Relaxed crystal structures

Th7Pt3 (P63mc), relaxed in r2SCAN:
{"group": "P6_3mc", "cell": {"a": 10.121, "c": 6.384}, "sites": [["Th", "2b", "1/3", "2/3", 0], ["Th", "6c", 0.1288, 0.8712, 0.1509], ["Th", "6c", 0.4575, 0.5425, 0.4401], ["Pt", "6c", 0.1883, 0.8117, 0.716]]}

V3Tc4B3 (P63mc), relaxed in r2SCAN:
{"group": "P6_3mc", "cell": {"a": 7.564, "c": 4.545}, "sites": [["Tc", "2b", "1/3", "2/3", 0], ["Tc", "6c", 0.1266, 0.8734, 0.2257], ["V", "6c", 0.4583, 0.5417, 0.4807], ["B", "6c", 0.1891, 0.8109, 0.7723]]}

ScPt6Be3 (P63mc), relaxed in r2SCAN:
{"group": "P6_3mc", "cell": {"a": 8.09, "c": 4.854}, "sites": [["Sc", "2b", "1/3", "2/3", 0], ["Pt", "6c", 0.1379, 0.8621, 0.1332], ["Pt", "6c", 0.4584, 0.5416, 0.4625], ["Be", "6c", 0.1751, 0.8249, 0.6672]]}

TiTc3Ir3B3 (P63mc), relaxed in r2SCAN:
{"group": "P6_3mc", "cell": {"a": 7.589, "c": 4.772}, "sites": [["Ti", "2b", "1/3", "2/3", 0], ["Tc", "6c", 0.1237, 0.8763, 0.1335], ["Ir", "6c", 0.4563, 0.5437, 0.4765], ["B", "6c", 0.1873, 0.8127, 0.7091]]}
